Relaxed surfaces of Ba2Ge3Si (P-3m1)

Miller indices refer to the conventional cell with roughly a = 8.4 Å, c = 5.4 Å. A slab's termination, or an adsorbate's site, needn't be the most stable one. Unless it was free, the lattice is the bulk crystal's, which may come from another functional.

A (02-21) slab (16 Ba, 24 Ge and 8 Si atoms), relaxed in r2SCAN+rVV10:
48
Lattice="8.3532 0 0 -4.1766 12.9166 0 0 0 25.3479" pbc="T T F"
Ge 4.177 0.078 7.831
Ge 2.122 6.346 7.827
Ge 6.233 6.346 7.828
Si 0 0.042 7.893
Ba 2.089 2.673 8.066
Ba 6.264 2.673 8.066
Ba 0 9.143 8.098
Ba 4.177 9.143 8.139
Ge -2.114 11.681 8.374
Ge 2.114 11.681 8.374
Ge 0 5.248 8.672
Si 4.177 5.343 8.7
Ge 4.176 4.344 10.94
Ge -2.119 10.797 10.903
Ge 2.119 10.797 10.903
Si 0 4.315 10.959
Ba 4.176 0.426 11.137
Ba -0.001 0.422 11.154
Ba -2.091 6.948 11.189
Ba 2.091 6.948 11.189
Ge 2.049 2.957 11.415
Ge 6.303 2.957 11.415
Ge 0 9.424 11.454
Si 4.176 9.479 11.466
Ge 2.05 2.238 13.933
Ge 6.304 2.238 13.933
Si 0 8.632 13.882
Ge 4.177 8.687 13.894
Ba 0.001 4.772 14.194
Ba 4.177 4.768 14.211
Ba -2.085 11.163 14.159
Ba 2.086 11.163 14.159
Si 0 0.88 14.389
Ge 4.177 0.85 14.408
Ge -2.058 7.314 14.445
Ge 2.058 7.314 14.445
Si 0 12.768 16.648
Ge 4.177 12.863 16.676
Ge -2.063 6.43 16.974
Ge 2.063 6.43 16.974
Ba 0 8.968 17.209
Ba 2.089 2.522 17.282
Ba 6.265 2.522 17.281
Ba 4.177 8.968 17.25
Ge 4.176 5.116 17.517
Si 0 5.152 17.455
Ge -2.056 11.765 17.52
Ge 2.055 11.765 17.521

A (20-21) slab (16 Ba, 24 Ge and 8 Si atoms), relaxed in r2SCAN+rVV10:
48
Lattice="8.3532 0 0 4.1766 12.9166 0 0 0 26.3497" pbc="T T F"
Ge 8.353 12.541 8.041
Ge 2.13 6.165 8.167
Ge 6.224 6.165 8.167
Si 4.177 12.694 8.253
Ba 4.177 9.098 8.547
Ba 2.062 2.636 8.561
Ba 6.291 2.636 8.561
Ba 8.353 9.064 8.6
Si 4.177 5.54 9.344
Ge 8.353 5.592 9.442
Ge 6.243 12.065 9.38
Ge 10.464 12.065 9.38
Ge 4.177 3.651 10.906
Si 8.353 3.653 10.957
Ge 6.22 10.077 10.954
Ge 10.486 10.077 10.954
Ba 4.177 0.424 11.65
Ba 8.353 0.418 11.692
Ba 6.261 6.877 11.678
Ba 10.445 6.877 11.678
Ge 2.058 3.638 12.391
Ge 6.295 3.638 12.391
Si 4.177 10.052 12.407
Ge 8.353 10.075 12.42
Ge 4.177 8.036 13.929
Si 8.353 8.059 13.942
Ge 2.058 1.556 13.958
Ge 6.295 1.556 13.958
Ba 4.177 4.77 14.7
Ba 8.353 4.776 14.658
Ba 6.269 11.234 14.672
Ba 10.438 11.234 14.672
Ge 4.177 1.543 15.444
Si 8.353 1.541 15.392
Ge 6.31 8.034 15.396
Ge 10.397 8.034 15.396
Ge 4.177 12.519 16.908
Ge 2.066 6.046 16.969
Ge 6.287 6.046 16.969
Si 8.353 12.571 17.006
Ba 2.062 2.558 17.789
Ba 6.291 2.558 17.789
Ba 4.177 9.046 17.75
Ba 8.353 9.013 17.803
Si 8.353 5.417 18.097
Ge 6.306 11.946 18.183
Ge 10.4 11.946 18.183
Ge 4.177 5.57 18.308

A (11-20) slab (12 Ba, 18 Ge and 6 Si atoms), relaxed in r2SCAN+rVV10 with the first 12 atoms held:
36
Lattice="5.3504 0 0 0 14.4683 0 0 0 26.2731" pbc="T T F"
Ge 2.228 1.224 12.077
Ba 0 3.617 12.108
Ge 3.122 6.01 12.14
Ge 2.228 8.458 12.14
Ba 0 10.851 12.108
Ge 3.122 13.244 12.077
Ba 0 0 14.196
Ge 3.122 2.448 14.196
Si 2.264 4.823 14.196
Ba 0 7.234 14.196
Si 3.087 9.646 14.196
Ge 2.228 12.02 14.196
Ba 5.328 3.6 7.686
Ba 0.022 10.868 7.686
Ge 2.739 6.005 7.811
Ge 2.611 8.463 7.811
Ge 2.647 1.241 7.859
Ge 2.704 13.228 7.859
Ba 0 0 9.846
Ba 0 7.234 9.843
Si 2.893 2.375 10.003
Ge 2.402 4.811 10.001
Ge 2.948 9.657 10.001
Si 2.457 12.094 10.003
Ge 2.357 1.247 16.321
Ge 2.929 5.98 16.28
Ge 2.421 8.488 16.28
Ge 2.994 13.222 16.321
Ba 0.01 3.623 16.455
Ba 5.34 10.845 16.455
Si 2.74 2.4 18.428
Si 2.61 12.068 18.428
Ge 2.63 4.798 18.486
Ge 2.72 9.67 18.486
Ba 0 7.234 18.599
Ba 0 0 18.668

A (11-21) slab (16 Ba, 24 Ge and 8 Si atoms), relaxed in r2SCAN+rVV10 with the first 20 atoms held:
48
Lattice="9.9198 0 0 -0.6313 9.8997 0 0 0 27.8981" pbc="T T F"
Ba 1.127 1.201 11.492
Ba 5.772 6.151 11.492
Ge 9.241 8.06 11.743
Ge 4.57 3.082 11.792
Si 4.107 0.853 12.885
Ge 8.758 5.757 12.863
Ba 7.53 2.739 13.138
Ba 2.255 7.689 13.138
Si 1.034 4.626 13.392
Ge 5.671 9.621 13.414
Ge 0.57 2.397 14.485
Ge 5.188 7.318 14.534
Ba 4.013 4.277 14.785
Ba 8.657 9.227 14.785
Ge 2.838 1.236 15.035
Ge 7.456 6.157 15.085
Si 6.992 3.928 16.177
Ge 1.724 8.833 16.156
Ba 5.772 0.865 16.431
Ba 0.496 5.815 16.431
Ba 7.707 8.364 8.15
Ba 3.056 3.398 8.191
Ge 9.746 1.637 8.315
Ge 4.478 6.594 8.26
Ge 1.627 0.023 8.377
Ge 6.297 5.027 8.366
Ge 5.935 2.798 9.541
Si 0.642 7.818 9.609
Ba 9.319 4.713 9.747
Ba 4.024 9.659 9.781
Si 8.019 1.503 10.031
Ge 2.719 6.491 10.048
Ge 6.978 9.252 11.211
Ge 2.309 4.271 11.269
Ge 9.18 2.772 16.685
Si 3.904 7.669 16.654
Ge 3.513 5.512 17.841
Ge 8.767 0.54 17.889
Ba 2.227 2.317 18.155
Ba 6.858 7.268 18.173
Ge 5.664 4.193 18.337
Ge 0.371 9.124 18.417
Ge 5.273 1.985 19.545
Si 0 6.948 19.511
Si 7.035 0.445 19.594
Ge 1.758 5.4 19.65
Ba 8.496 3.623 19.774
Ba 3.246 8.548 19.751

A (12-31) slab (20 Ba, 30 Ge and 10 Si atoms), relaxed in r2SCAN+rVV10 with the first 22 atoms held:
60
Lattice="9.9198 0 0 -2.2545 13.3865 0 0 0 27.9737" pbc="T T F"
Ge 4.047 5.069 12.136
Ge 5.35 7.326 12.131
Ge 6.451 0.589 12.167
Si 2.927 11.792 12.176
Ba 7.034 3.791 12.769
Ba 5.907 10.484 12.769
Ge 8.718 0.256 13.408
Ge 0.101 2.513 13.403
Ge 7.617 6.993 13.371
Si -1.034 9.176 13.363
Ba 0.631 5.686 13.987
Ba -0.496 12.38 13.987
Si 2.296 2.196 14.611
Ge 3.565 4.38 14.602
Ge 1.162 8.86 14.57
Ge 2.464 11.117 14.565
Ba 5.276 0.888 15.204
Ba 4.148 7.582 15.204
Ge 5.832 4.047 15.843
Ge 7.135 6.304 15.838
Ge 4.732 10.784 15.806
Si 6 12.967 15.797
Ba 1.562 3.18 7.948
Ge 3.792 8.135 8.33
Si 4.691 1.667 8.538
Ge 2.074 6.412 8.695
Ge 2.981 0.065 8.785
Ba 3.738 11.654 8.936
Ba 5.215 4.971 9.046
Ge 8.3 3.528 9.558
Ge 7.047 10.181 9.594
Ge 6.823 1.429 9.723
Si 5.618 8.264 9.91
Ba -1.134 6.859 10.09
Ba 9.794 0.063 10.237
Si 1.922 5.321 10.884
Ge 0.754 12.101 10.93
Ge 0.451 3.298 11.008
Ge -0.751 10.003 10.972
Ba 2.289 8.669 11.425
Ba 3.471 1.972 11.624
Ba 8.829 2.682 16.376
Ba 7.769 9.411 16.529
Ge 1.967 1.425 16.923
Si -0.614 5.981 17.083
Ge 0.857 8.013 17.073
Ge -1.79 12.718 17.059
Ba 2.525 4.608 17.757
Ba 1.259 11.194 17.87
Si 5.544 3.152 18.13
Ge 4.383 9.882 18.147
Ge 4.005 1.237 18.429
Ge 3.025 7.806 18.377
Ba 4.869 13.095 18.886
Ge -0.579 4.647 19.133
Ba 6.301 6.411 19.076
Ge 7.957 11.629 19.35
Ge 7.553 3.038 19.512
Si 6.332 9.914 19.579
Ba 0.83 1.511 19.99

A (21-31) slab (20 Ba, 30 Ge and 10 Si atoms), relaxed in r2SCAN+rVV10 with the first 20 atoms held:
60
Lattice="9.9198 0 0 2.2545 13.3865 0 0 0 27.9737" pbc="T T F"
Ge 5.873 3.746 11.761
Ge 9.241 9.493 12.543
Si 8.068 2.779 12.551
Ba 4.644 0.888 12.769
Ba 5.772 7.582 12.769
Ge 2.302 5.67 12.996
Si 3.475 12.384 12.988
Ge 4.57 4.68 13.815
Ge 5.671 11.417 13.778
Ba 1.127 2.784 13.987
Ba 2.255 9.477 13.987
Ge 7.605 0.887 14.159
Ge 8.758 7.537 14.195
Si 10.953 6.57 14.986
Ge 12.126 13.284 14.977
Ba 7.53 4.679 15.204
Ba 8.657 11.373 15.204
Si 4.107 2.788 15.423
Ge 5.188 9.461 15.431
Ge 6.302 1.822 16.213
Ba 0.156 0.263 7.974
Si 7.907 5.261 8.345
Ge 9.152 12.105 8.449
Ge 9.601 3.613 8.67
Ba 7.841 8.781 8.872
Ge 10.957 10.507 8.869
Ba 6.431 2.068 8.975
Ge 3.183 0.279 9.321
Ge 4.441 7.183 9.442
Ge 6.194 5.525 10.02
Ba 2.845 3.988 10.092
Si 7.346 12.286 10.053
Ba 4.1 10.597 10.22
Ge 9.393 2.028 10.633
Si 10.644 8.773 10.585
Ge 1.687 0.881 11.341
Ge 2.781 7.553 11.305
Ba 9.319 5.733 11.45
Ba 10.449 12.431 11.607
Ge 7.02 10.509 11.726
Ge 7.475 8.45 16.214
Ba 5.125 13.22 16.361
Ba 3.973 6.526 16.523
Ge 10.487 4.731 16.619
Ge 11.645 11.331 16.676
Si 3.862 10.205 17.345
Ge 2.722 3.553 17.41
Ba 9.214 1.686 17.772
Si 7.146 6.752 17.926
Ba 10.479 8.249 17.891
Ge 8.188 13.33 17.901
Ge 8.818 5.112 18.486
Ge 10.181 11.97 18.705
Ba 6.884 10.191 18.981
Ge 2.373 1.693 19.113
Ba 5.501 3.476 19.087
Ge 3.711 8.711 19.274
Si 4.13 0.163 19.495
Ge 5.446 6.997 19.633
Ba 3.258 11.989 20.032

A (12-31) slab (20 Ba, 30 Ge and 10 Si atoms), relaxed in r2SCAN+rVV10 with the first 24 atoms held:
60
Lattice="9.9198 0 0 -2.2545 13.3865 0 0 0 27.3806" pbc="T T F"
Ba 0.631 5.686 11.552
Ba -0.496 12.38 11.552
Ge 1.162 8.86 12.136
Ge 2.464 11.117 12.131
Si 2.296 2.196 12.176
Ge 3.565 4.38 12.167
Ba 5.276 0.888 12.769
Ba 4.148 7.582 12.769
Ge 5.832 4.047 13.408
Ge 7.135 6.304 13.403
Ge 4.732 10.784 13.371
Si 6 12.967 13.363
Ba 8.793 2.784 13.987
Ba 7.665 9.477 13.987
Ge 1.833 1.521 14.565
Si -0.59 5.987 14.611
Ge 0.679 8.171 14.602
Ge -1.724 12.651 14.57
Ba 2.39 4.679 15.204
Ba 1.263 11.373 15.204
Ge 4.1 1.188 15.806
Si 5.369 3.372 15.797
Ge 2.947 7.838 15.843
Ge 4.249 10.095 15.838
Ba 9.7 0.276 8.022
Ba 8.595 6.977 7.981
Ge 0.781 12.083 8.42
Si 1.838 5.42 8.47
Ge 0.219 3.653 8.635
Ge -0.943 10.325 8.709
Ba 2.228 8.797 9.023
Ba 3.327 2.099 9.055
Ge 6.53 0.547 9.52
Ge 5.388 7.333 9.534
Ge 3.957 5.234 9.712
Si 2.771 12.006 9.833
Ba 6.962 3.862 10.273
Ba 5.832 10.557 10.256
Ge 0.15 2.461 10.913
Si -0.982 9.123 10.875
Ge 8.6 0.335 11.036
Ge 7.492 7.072 10.989
Ba 4.869 13.177 16.444
Ba 6.002 6.453 16.47
Ge 7.511 3.078 17.037
Ge 9.047 5.148 16.958
Ge 7.89 11.793 17.014
Si 6.38 9.797 17.08
Ba 0.651 1.622 17.932
Ba -0.439 8.309 17.927
Ge 3.749 0.295 18.136
Si 2.688 6.893 18.055
Ge 1.214 5.014 18.37
Ge 0.081 11.642 18.372
Ba 4.491 3.575 19.056
Ba 3.345 10.281 19.097
Ge 7.452 1.84 19.239
Ge 6.344 8.583 19.174
Si 5.73 0.283 19.522
Ge 4.547 7.002 19.601

A (03-31) slab (20 Ba, 30 Ge and 10 Si atoms), relaxed in r2SCAN+rVV10 with the first 20 atoms held:
60
Lattice="8.3532 0 0 -4.1766 17.606 0 0 0 26.5918" pbc="T T F"
Ge 0 13.608 11.348
Si 4.177 13.561 11.367
Ge -2.12 12.29 12.097
Ge 2.12 12.29 12.097
Ba 0 9.756 12.297
Ba 4.177 9.756 12.297
Ge 2.12 7.222 12.497
Ge 6.233 7.222 12.497
Ge 0 5.903 13.245
Si 4.177 5.951 13.227
Ba 2.088 3.392 13.396
Ba 6.265 3.392 13.396
Ge 4.177 0.88 13.547
Si 0 0.833 13.565
Ge -2.12 17.168 14.295
Ge 2.12 17.168 14.295
Ba 0 14.634 14.495
Ba 4.177 14.634 14.495
Ge -2.12 12.099 14.696
Ge 2.12 12.099 14.696
Ba 0 0.085 8.03
Ba 4.177 0.143 8.036
Ge -2.052 15.101 7.959
Ge 2.052 15.101 7.959
Ba -2.085 11.484 8.86
Ba 2.085 11.484 8.86
Ge 4.177 14.138 8.964
Si 0 14.259 8.99
Si 4.177 8.847 9.118
Ge 0 8.872 9.062
Ge 2.115 7.688 9.845
Ge 6.238 7.688 9.845
Ge 2.121 2.26 10.036
Ge 6.232 2.26 10.036
Ba 0 5.143 10.025
Ba 4.177 5.128 10.035
Ge 0 1.237 11.109
Si 4.177 1.3 11.097
Ba -2.085 16.267 11.188
Ba 2.085 16.267 11.188
Ge 0 10.781 15.405
Si 4.177 10.842 15.401
Si 0 5.234 15.612
Ge 4.177 5.335 15.623
Ba 2.088 8.008 15.882
Ba 6.266 8.008 15.882
Ge 2.055 4.44 16.663
Ge 6.298 4.44 16.663
Ba 0 1.704 16.821
Ba 4.177 1.72 16.844
Ge -2.111 16.771 16.884
Ge 2.111 16.771 16.884
Si 4.177 15.652 17.622
Ge 0 15.616 17.686
Si 0 10.315 17.779
Ge 4.177 10.3 17.772
Ba -2.098 13.083 17.917
Ba 2.098 13.083 17.917
Ge -2.047 9.713 19.006
Ge 2.047 9.713 19.006

A (10-11) slab (12 Ba, 18 Ge and 6 Si atoms), relaxed in r2SCAN+rVV10:
36
Lattice="8.3532 0 0 4.1766 8.9977 0 0 0 28.705" pbc="T T F"
Ba 6.201 6.714 8.002
Ge 2.133 0.788 8.674
Ge 6.227 0.817 8.814
Si 8.387 8.796 9.628
Ge 4.149 8.825 9.774
Ba 4.148 3.232 10.024
Ba 8.38 3.19 10.044
Ge 8.42 6.44 10.318
Si 4.136 6.453 10.414
Ge 6.243 6.024 11.78
Ge 10.473 6.005 11.838
Ba 2.096 0.278 12.222
Ba 6.269 0.291 12.329
Ge 6.228 3.539 12.51
Ge 2.128 3.523 12.551
Si 4.197 3.071 13.919
Ge 8.336 3.062 13.955
Ba 4.207 6.363 14.353
Ba 8.333 6.363 14.353
Ge 4.159 0.666 14.75
Si 8.374 0.658 14.786
Ge 2.052 0.189 16.195
Ge 6.305 0.205 16.154
Ba 2.092 3.437 16.376
Ba 6.273 3.45 16.483
Ge 6.243 6.702 16.925
Ge 10.473 6.721 16.867
Si 4.136 6.273 18.291
Ge 8.42 6.286 18.387
Ba 4.204 0.538 18.661
Ba 8.324 0.496 18.681
Ge 4.149 3.901 18.931
Si 8.387 3.93 19.077
Ge 2.05 2.911 19.891
Ge 6.309 2.94 20.031
Ba 6.201 6.012 20.703

A (21-31) slab (20 Ba, 30 Ge and 10 Si atoms), relaxed in r2SCAN+rVV10 with the first 20 atoms held:
60
Lattice="9.9198 0 0 2.2545 13.3865 0 0 0 27.7552" pbc="T T F"
Ge 6.973 10.483 11.724
Ge 5.873 3.746 11.761
Ge 9.241 9.493 12.543
Si 8.068 2.779 12.551
Ba 4.644 0.888 12.769
Ba 5.772 7.582 12.769
Ge 2.302 5.67 12.996
Si 3.475 12.384 12.988
Ge 4.57 4.68 13.815
Ge 5.671 11.417 13.778
Ba 1.127 2.784 13.987
Ba 2.255 9.477 13.987
Ge 7.605 0.887 14.159
Ge 8.758 7.537 14.195
Si 10.953 6.57 14.986
Ge 12.126 13.284 14.977
Ba 7.53 4.679 15.204
Ba 8.657 11.373 15.204
Si 4.107 2.788 15.423
Ge 5.188 9.461 15.431
Ba 0.173 0.267 8
Ba 1.274 6.978 7.973
Si 8.014 5.381 8.419
Ge 9.095 12.089 8.406
Ge 9.75 3.749 8.731
Ge 10.895 10.405 8.764
Ba 6.523 2.138 8.984
Ba 7.676 8.823 8.98
Ge 4.252 6.942 9.249
Ge 3.177 0.245 9.304
Si 7.337 12.272 10.046
Ge 6.262 5.628 10.055
Ba 2.923 3.87 10.246
Ba 4.043 10.571 10.244
Ge 9.414 2.027 10.61
Si 10.592 8.75 10.602
Ge 2.812 7.609 11.312
Ge 1.706 0.869 11.355
Ba 9.319 5.736 11.557
Ba 10.456 12.428 11.559
Ge 6.294 1.798 16.189
Ge 7.45 8.452 16.234
Ba 3.96 6.502 16.47
Ba 5.112 13.197 16.466
Ge 10.506 4.721 16.632
Ge 11.68 11.394 16.682
Ge 2.741 3.516 17.382
Si 3.809 10.153 17.359
Ge 6.007 0.029 17.938
Ba 9.286 1.591 17.918
Si 7.14 6.736 17.923
Ba 10.417 8.231 17.922
Ge 8.819 5.104 18.48
Ge 10.006 11.755 18.515
Ba 5.562 3.536 19.131
Ba 6.678 10.234 19.145
Ge 2.478 1.796 19.195
Ge 3.596 8.585 19.189
Si 4.212 0.247 19.547
Ge 5.356 6.945 19.568

A (03-31) slab (20 Ba, 30 Ge and 10 Si atoms), relaxed in r2SCAN+rVV10 with the first 20 atoms held:
60
Lattice="8.3532 0 0 -4.1766 17.606 0 0 0 26.7921" pbc="T T F"
Si 4.177 13.561 11.367
Ge -2.12 12.29 12.097
Ge 2.12 12.29 12.097
Ba 0 9.756 12.297
Ba 4.177 9.756 12.297
Ge 2.12 7.222 12.497
Ge 6.233 7.222 12.497
Ge 0 5.903 13.245
Si 4.177 5.951 13.227
Ba 2.088 3.392 13.396
Ba 6.265 3.392 13.396
Ge 4.177 0.88 13.547
Si 0 0.833 13.565
Ge -2.12 17.168 14.295
Ge 2.12 17.168 14.295
Ba 0 14.634 14.495
Ba 4.177 14.634 14.495
Ge -2.12 12.099 14.696
Ge 2.12 12.099 14.696
Si 4.177 10.829 15.425
Ge -2.051 14.967 7.91
Ge 2.051 14.967 7.91
Ba 0 0.093 7.965
Ba -2.097 11.46 8.878
Ba 2.097 11.46 8.878
Si 0 14.241 9.033
Ge 0 8.88 9.083
Si 4.177 8.85 9.139
Ge 4.177 14.242 9.06
Ge 2.113 7.677 9.844
Ge 6.24 7.677 9.844
Ba 0 5.137 10.007
Ba 4.177 5.138 9.987
Ge 2.101 2.292 10.057
Ge 6.252 2.292 10.057
Ge 0 1.311 11.136
Si 4.177 1.495 11.12
Ba -2.036 16.359 11.109
Ba 2.036 16.359 11.109
Ge 0 13.602 11.373
Ge 0 10.776 15.382
Si 0 5.423 15.675
Ge 4.177 5.393 15.699
Ba 2.134 8.027 15.686
Ba 6.219 8.027 15.686
Ge 2.029 4.453 16.711
Ge 6.324 4.453 16.711
Ba 0 1.659 16.77
Ba 4.177 1.656 16.826
Ge -2.112 16.712 16.938
Ge 2.112 16.712 16.938
Si 4.177 15.551 17.648
Si 0 10.132 17.7
Ge 0 15.506 17.71
Ge 4.177 10.143 17.754
Ba -2.095 12.926 17.911
Ba 2.095 12.926 17.911
Ba 0 6.645 18.82
Ge -2.029 9.458 18.886
Ge 2.029 9.458 18.886

A (01-11) slab (12 Ba, 18 Ge and 6 Si atoms), relaxed in r2SCAN+rVV10:
36
Lattice="8.3532 0 0 -4.1766 8.9977 0 0 0 28.705" pbc="T T F"
Ba 1.978 3.485 8.056
Ge -2.047 6.674 8.874
Ge 2.071 6.655 8.861
Ge 4.257 5.259 9.172
Si -0.012 5.577 9.487
Ba 4.192 0.014 10.093
Ba 4.163 8.969 10.059
Ge 6.237 2.317 10.963
Ge 2.128 2.316 11.076
Si 4.187 3.747 11.14
Ge -0.003 3.768 11.115
Ba 2.1 6.095 12.228
Ba -2.102 6.104 12.285
Ge 6.233 0.904 13.22
Ge 2.118 0.875 13.255
Si 0.012 8.431 13.315
Ge 4.163 8.384 13.304
Ba -0.008 3.182 14.353
Ba 4.179 3.182 14.353
Ge 2.118 5.488 15.45
Si 4.189 6.93 15.39
Ge -0.013 6.976 15.401
Ge -2.12 5.459 15.485
Ba 6.251 0.259 16.42
Ba 2.1 0.268 16.477
Ge -0.003 2.595 17.59
Si 4.187 2.616 17.565
Ge 2.128 4.047 17.629
Ge 6.237 4.046 17.742
Ba 4.192 6.349 18.612
Ba -0.013 6.392 18.646
Si -0.012 0.786 19.218
Ge 4.257 1.104 19.533
Ge -2.106 8.705 19.844
Ge 2.129 8.687 19.831
Ba 1.978 2.878 20.649
